Relaxed structures: amorphous Hf50La50 oxynitride with 23% N

A learned potential made each cell by melting and quenching, and DFT then relaxed it at 0 K.

A cell of the glass, with its volume free (Hf19La20N14O47), relaxed in r2SCAN+rVV10:
100
Lattice="11.568 0 0 0 11.568 0 0 0 11.568" pbc="T T T"
O 2.122 2.732 0.134
O 0.287 10.804 0.149
Hf 2.879 4.649 0.164
Hf 2.012 9.606 0.535
N 10.125 5.526 0.571
O 9.516 9.014 0.615
O 5.181 9.873 0.625
La 7.477 10.239 0.563
O 2.912 11.519 0.685
La 9.458 1.738 0.772
N 0.616 8.179 1.134
N 1.363 5.551 1.277
O 6.615 0.657 1.717
O 11.472 2.017 1.724
La 5.182 7.778 1.66
Hf 1.889 1.457 1.753
O 4.096 4.495 1.818
La 8.822 6.879 1.817
La 6.178 2.987 1.87
O 9.232 11.339 2.029
O 7.037 5.298 2.171
N 3.11 8.767 2.255
O 3.863 1.906 2.515
La 10.998 9.923 2.492
La 4.578 11.193 2.524
La 11.467 4.306 2.639
Hf 1.746 7.263 2.593
O 6.824 9.926 2.987
O 1.402 11.431 3.062
O 7.9 2.149 3.387
O 1.677 2.761 3.39
Hf 7.996 0.161 3.485
Hf 3.433 3.741 3.611
O 2.232 5.469 3.721
O 6.574 7.364 3.758
O 10.276 6.009 4.037
O 5.449 3.742 4.063
N 0.701 8.254 4.053
Hf 6.529 5.392 4.327
N 9.318 8.974 4.384
O 9.741 0.446 4.742
Hf 7.328 8.977 4.718
La 0.433 1.291 4.838
O 4.301 11.081 4.836
La 2.45 9.692 4.937
N 10.662 3.192 4.979
Hf 10.696 7.719 5.178
O 8.097 4.745 5.306
O 3.496 7.502 5.258
O 7.306 11.031 5.317
La 8.54 2.376 5.68
O 3.214 4.035 5.694
Hf 2.379 5.887 5.723
Hf 10.311 4.912 5.875
N 5.842 5.845 6.236
O 0.786 10.991 6.193
N 0.468 5.848 6.495
O 9.223 6.765 6.633
O 6.418 8.767 6.569
La 5.419 11.026 6.809
Hf 4.77 7.508 6.944
La 9.817 10.72 6.897
O 11.092 8.619 7.021
O 3.714 9.421 7.217
Hf 7.575 5.495 7.306
O 8.505 0.976 7.549
O 9.258 4.15 7.491
N 3.032 6.288 7.775
La 4.348 3.602 7.921
O 5.314 1.377 8.321
La 1.469 9.784 8.297
Hf 10.062 7.554 8.438
O 1.788 3.416 8.465
O 6.744 4.092 8.547
Hf 1.269 5.308 8.455
N 5.445 7.215 8.942
O 11.171 11.151 8.938
O 2.494 0.155 9.014
N 8.975 9.178 8.961
O 8.194 6.51 9.056
O 11.02 5.874 9.324
La 7.415 1.451 9.364
Hf 7.072 8.398 9.457
O 6.394 10.323 9.562
La 0.929 1.609 9.789
Hf 3.502 7.177 9.804
O 11.425 8.371 9.862
La 9.395 4.394 10.022
O 4.36 4.113 10.22
O 10.379 2.44 10.299
N 1.928 5.921 10.293
N 2.86 9.045 10.342
La 4.282 11.101 10.254
Hf 10.323 10.047 10.466
La 6.235 5.31 10.645
O 8.872 0.023 10.811
O 7.561 3.139 11.317
Hf 0.244 6.593 11.404
O 7.04 7.763 11.402
O 4.308 6.436 11.529

A cell of the glass, with its volume free (Hf20La18N14O46), relaxed in r2SCAN+rVV10:
98
Lattice="11.4769 0 0 0 11.4769 0 0 0 11.4769" pbc="T T T"
Hf 2.704 0.753 0.07
Hf 8.273 8.294 0.292
La 11.249 2.505 0.44
N 5.543 5.302 0.51
N 1.048 6.954 0.647
O 4.023 7.582 0.732
N 1.109 10.929 0.726
Hf 10.549 10.385 0.879
O 6.364 8.62 1.235
La 7.806 1.15 1.357
La 3.968 3.493 1.539
O 10.041 4.461 1.561
O 1.717 2.976 1.668
N 8.687 9.92 1.801
O 7.787 6.684 1.862
Hf 5.669 6.704 1.984
La 10.489 6.847 2.054
Hf 2.385 7.264 2.136
N 3.316 0.582 2.386
O 9.929 1.808 2.568
O 3.581 5.733 2.574
Hf 1.803 10.66 2.642
O 11.369 9.368 2.69
O 7.544 3.209 2.919
Hf 6.991 9.655 2.948
N 6.468 0.103 3.08
Hf 9.484 3.66 3.269
N 2.687 8.934 3.38
O 0.833 6.85 3.482
O 5.685 8.125 3.655
Hf 4.746 0.723 3.905
O 5.772 5.464 3.907
O 0.744 0.194 3.962
La 9.988 10.927 3.964
La 1.527 2.308 4.06
O 9.802 5.684 4.144
N 4.237 3.047 4.178
Hf 6.422 3.587 4.477
O 1.672 4.59 4.631
Hf 3.611 5.105 4.591
O 7.984 9.36 4.692
O 10.732 3.238 4.787
Hf 1.138 8.344 4.901
Hf 4.211 8.797 4.945
La 7.492 6.927 5.043
O 3.093 6.951 5.101
N 4.596 10.773 5.343
Hf 11.417 5.179 5.389
O 5.977 1.823 5.56
O 11.271 9.682 5.57
N 7.649 4.415 5.835
O 9.442 0.396 5.968
O 0.515 6.939 6.23
O 2.344 2.097 6.314
O 2.559 8.983 6.296
La 7.028 11.18 6.329
O 5.404 7.815 6.387
Hf 4.286 2.687 6.591
O 3.703 4.694 6.593
La 9.369 2.632 7.065
O 11.283 4.296 7.166
Hf 10.949 10.842 7.189
O 7.754 6.968 7.417
La 2.7 6.811 7.487
Hf 7.016 4.966 7.781
La 3.434 10.724 7.776
O 5.66 3.519 7.896
O 11.018 1.268 7.996
O 9.55 9.724 7.957
O 7.733 1.104 8.136
O 4.11 1.418 8.122
O 5.925 10.12 8.14
Hf 6.081 8.085 8.33
O 1.05 10.285 8.276
La 1.263 2.759 8.397
O 8.417 4.265 8.851
La 9.715 7.534 8.865
O 0.691 7.116 9.119
O 6.007 6.047 9.239
N 4.147 7.996 9.218
La 5.895 1.923 9.658
La 8.528 10.984 9.682
O 2.838 5.289 9.919
N 7.392 8.603 9.995
O 11.442 4.126 10.235
La 1.421 9.247 10.324
N 3.27 10.787 10.302
O 1.44 1.773 10.421
Hf 0.975 5.763 10.505
Hf 4.443 6.333 10.52
N 10.197 9.162 10.885
O 6.679 0.029 10.986
La 5.199 9.727 10.994
O 9.379 6.674 11.057
O 4.261 2.083 11.347
O 7.449 2.722 11.278
La 7.887 4.864 11.346
O 9.77 0.559 11.467

A cell of the glass, with its volume free (Hf19La20N14O47), relaxed in r2SCAN+rVV10:
100
Lattice="11.4717 0 0 0 11.4717 0 0 0 11.4717" pbc="T T T"
Hf 1.027 10.13 0.007
O 8.56 1.982 0.059
O 7.731 4.671 0.127
O 2.053 4.184 0.16
O 8.35 7.446 0.224
La 3.879 7.967 0.482
O 7.395 10.774 0.589
O 10.833 11.32 0.597
O 10.98 8.698 0.729
O 5.577 6.281 0.865
Hf 10.868 1.855 1.004
O 1.664 6.699 1.189
La 4.978 4.101 1.42
O 1.267 1.945 1.519
Hf 5.527 10.988 1.681
N 10.136 3.659 1.801
N 1.889 9.64 1.819
O 5.723 1.706 2.039
La 9.17 10.001 2.114
La 8.492 6.129 2.232
La 7.997 2.221 2.416
La 1.429 4.201 2.423
Hf 0.492 7.934 2.363
N 5.087 9.148 2.485
O 9.891 0.774 2.874
O 6.989 4.395 2.901
O 3.96 0.058 2.973
O 10.701 6.423 3.108
O 3.573 4.824 3.172
La 0.875 0.378 3.344
O 6.912 11.054 3.308
Hf 3.248 9.546 3.398
O 7.885 8.219 3.471
O 10.918 9.311 3.647
O 1.889 7.918 3.954
O 0.974 2.527 4.146
Hf 5.319 1.063 4.212
Hf 6.259 9.348 4.329
O 7.16 1.978 4.722
La 10.535 4.186 4.796
N 2.183 10.587 4.894
La 6.243 4.197 5.135
La 3.334 6.377 5.068
O 4.362 2.487 5.229
N 4.474 8.581 5.19
O 8.349 5.314 5.524
Hf 0.671 9.138 5.471
O 1.214 4.777 5.565
La 9.166 7.691 5.565
N 5.301 11.196 5.711
O 7.443 9.177 6.004
La 9.039 0.56 6.079
O 11.398 7.273 6.056
O 10.461 2.359 6.173
La 1.98 2.568 6.273
Hf 3.611 10.065 6.391
N 10.893 10.549 6.412
O 5.349 5.947 6.457
O 10.287 4.738 7.187
N 1.762 9.196 7.203
O 2.665 6.292 7.301
La 5.278 1.43 7.43
O 6.745 3.462 7.445
Hf 0.619 5.811 7.372
La 6.216 7.927 7.568
Hf 8.245 5.12 7.665
O 3.036 0.113 7.877
N 8.541 7.085 7.886
O 3.524 2.895 8.023
Hf 0.755 10.84 7.954
O 0.623 1.407 8.118
O 9.045 1.437 8.234
O 4.246 9.165 8.244
Hf 10.61 2.904 8.268
O 0.97 4.038 8.436
La 4.353 4.958 8.598
Hf 2.453 7.881 8.747
O 6.635 5.504 9.106
N 0.613 6.969 9.076
O 9.029 4.005 9.235
N 5.73 0.148 9.371
O 8.351 9.78 9.445
O 11.272 10.16 9.579
Hf 3.699 10.717 9.671
La 9.978 7.917 9.811
La 6.955 2.815 9.96
La 9.473 0.205 10.096
La 2.058 2.455 10.075
N 3.232 6.435 10.107
O 5.979 8.146 10.117
N 2.445 9.165 10.344
Hf 6.621 10.064 10.348
N 10.996 2.555 10.509
O 4.924 3.484 10.617
O 2.192 0.241 10.658
Hf 1.368 5.895 10.836
Hf 6.849 6.461 10.87
O 10.729 5.8 11.125
Hf 9.711 4.141 11.228
O 4.751 10.248 11.436

A cell of the glass, with its volume free (Hf20La20N14O49), relaxed in r2SCAN+rVV10:
103
Lattice="11.4928 0 0 0 11.4928 0 0 0 11.4928" pbc="T T T"
Hf 4.624 6.557 0.185
La 7.684 3.986 0.287
Hf 2.068 8.201 0.632
N 11.011 2.112 0.706
La 2.738 3.548 0.738
La 11.249 5.556 0.703
Hf 5.282 9.715 0.682
O 3.95 11.478 0.703
La 9.005 0.318 0.82
La 8.084 7.724 0.847
O 10.839 10.324 0.819
La 1.317 0.172 0.976
O 6.531 11.293 1.197
O 6.186 5.783 1.293
O 2.6 6.104 1.254
O 4.057 8.217 1.283
N 5.48 2.408 1.425
O 6.521 8.823 2.075
O 8.539 2.366 2.245
N 1.74 9.429 2.263
O 2.67 1.756 2.364
O 9.715 4.813 2.437
Hf 4.461 0.886 2.465
Hf 10.606 2.903 2.525
O 0.967 4.009 2.532
O 11.228 7.159 2.564
O 4.619 10.348 2.921
O 11.338 0.885 3.093
N 8.819 10.774 3.152
Hf 6.724 2.721 3.313
O 8.151 7.118 3.288
La 10.979 9.592 3.26
Hf 6.85 10.45 3.316
La 5.908 6.566 3.502
La 1.87 6.1 3.659
Hf 3.002 9.478 3.801
N 6.086 0.911 3.929
Hf 9.88 6.307 3.909
O 3.768 7.626 4.086
N 5.8 4.256 4.343
La 1.525 1.948 4.401
O 10.832 2.918 4.633
O 2.656 11.389 4.584
La 9.283 0.992 4.82
O 8.072 2.937 4.86
O 10.02 8.211 4.989
O 1.294 9.08 5.12
O 0.131 5.961 5.164
O 6.53 9.708 5.151
O 3.726 2.183 5.274
O 3.08 5.342 5.498
O 9.009 5.688 5.626
Hf 4.396 3.878 5.88
La 4.975 0.219 6.038
O 0.015 0.301 6.036
O 6.393 6.397 5.963
Hf 7.426 4.41 6.053
La 7.974 8.137 6.13
O 3.654 9.709 6.26
Hf 1.786 10.715 6.404
La 4.176 7.444 6.452
La 10.959 4.147 6.607
La 0.008 7.813 6.813
N 5.951 3.425 7.195
N 8.545 0.592 7.274
N 8.84 3.886 7.632
N 2.991 0.37 7.673
Hf 10.387 11.308 7.727
O 2.202 7.624 7.776
O 3.317 3.813 7.937
O 5.91 8.694 7.97
O 9.588 9.469 7.989
O 0.718 9.99 8.01
O 0.746 2.752 8.226
O 10.969 5.919 8.329
O 4.704 6.034 8.388
O 8.233 7.116 8.396
Hf 2.604 2.043 8.707
Hf 8.57 2.098 8.76
Hf 5.212 4.051 8.99
Hf 9.088 5.387 9.087
Hf 6.347 6.996 9.086
La 3.279 9.604 9.085
La 7.411 10.238 9.112
La 2.177 5.783 9.185
N 10.247 0.853 9.466
N 6.917 5.016 9.742
O 4.404 2.288 9.878
O 9.585 3.572 10.128
La 10.925 9.306 10.25
O 5.344 10.697 10.231
Hf 11.365 2.494 10.251
N 7.339 1.64 10.356
O 3.224 7.561 10.411
O 1.8 1.626 10.536
O 1.052 4.272 10.712
O 4.011 4.87 10.713
N 6.044 7.963 10.882
O 8.612 9.626 10.902
O 1.817 9.827 10.873
Hf 5.54 1.153 11.138
O 9.188 6.012 11.127
O 0.473 7.438 11.089

A cell of the glass, with its volume free (Hf20La18N14O46), relaxed in r2SCAN+rVV10:
98
Lattice="11.4256 0 0 0 11.4256 0 0 0 11.4256" pbc="T T T"
La 4.807 0.427 0.251
Hf 6.502 5.876 0.287
O 3.787 9.399 0.26
Hf 7.67 2.552 0.44
Hf 9.458 7.418 0.39
N 0.653 10.948 0.444
N 9.017 1.06 0.501
N 3.908 2.768 0.502
O 5.517 7.649 0.538
O 1.419 4.124 0.756
O 3.221 6.11 0.753
N 9.051 9.347 0.811
O 6.517 10.228 0.979
O 6.6 1.46 1.69
O 7.869 6.48 1.742
Hf 3.315 4.319 1.756
O 5.582 4.849 1.818
Hf 8.195 11.206 1.808
O 8.341 3.794 1.905
La 10.737 4.087 2.01
O 10.567 6.798 1.988
La 1.478 7.455 2.022
O 0.387 1.921 2.118
Hf 5.113 9.094 2.123
Hf 0.32 11.315 2.448
N 4.349 10.963 2.583
O 1.91 5.405 3.091
O 9.859 11.122 3.09
Hf 7.129 5 3.212
O 3.569 8.343 3.219
La 8.821 8.273 3.328
N 1.014 9.415 3.369
La 5.149 1.652 3.509
O 3.562 3.307 3.531
O 6.414 8.705 3.706
O 7.426 0.141 3.754
O 1.831 0.467 3.811
Hf 2.986 10.245 4.024
N 10.552 3.73 4.213
O 7.01 3.251 4.278
La 1.392 2.678 4.534
O 5.634 5.74 4.494
O 8.161 6.231 4.537
La 9.12 2.013 4.857
La 3.055 6.021 5.104
O 10.02 8.202 5.179
Hf 0.506 8.881 5.308
Hf 6.654 10.696 5.313
O 4.683 10.815 5.367
Hf 6.349 7.39 5.498
La 10.428 5.587 5.645
N 1.07 7.127 6.007
O 2.196 9.933 5.958
O 1.851 4.218 6.214
N 7.47 9.073 6.176
O 10.904 1.629 6.429
La 6.582 4.053 6.441
N 4.569 7.762 6.439
O 7.089 0.862 6.462
O 2.737 1.588 6.5
O 4.304 4.959 6.909
N 8.915 3.779 7.024
O 11.039 9.715 7.061
Hf 9.223 8.794 7.153
O 6.74 6.292 7.327
La 1.11 0.226 7.362
Hf 3.246 3.271 7.433
La 4.096 9.828 7.538
O 9.872 6.994 7.627
N 5.291 2.754 8.108
Hf 4.803 6.54 8.054
Hf 10.108 2.486 8.188
La 0.772 7.756 8.404
Hf 6.651 1.229 8.481
O 1.881 9.733 8.796
O 8.62 1.363 8.972
O 2.866 6.674 8.963
O 8.833 9.486 8.985
O 5.796 10.947 8.963
La 8.888 5.404 9.057
O 0.034 1.097 9.214
O 4.968 8.239 9.252
N 2.783 3.466 9.373
N 10.729 3.947 9.476
Hf 4.735 3.464 10.119
O 5.034 5.579 10.143
La 1.184 5.146 10.183
O 2.951 0.333 10.262
O 10.669 6.837 10.338
La 6.881 9.167 10.309
O 6.221 1.895 10.449
La 10.006 11.067 10.358
O 7.842 6.998 10.57
O 7.296 4.276 10.71
Hf 3.741 7.419 10.792
Hf 2.074 10.048 10.8
O 1.727 7.983 10.963
La 1.453 1.943 11.116
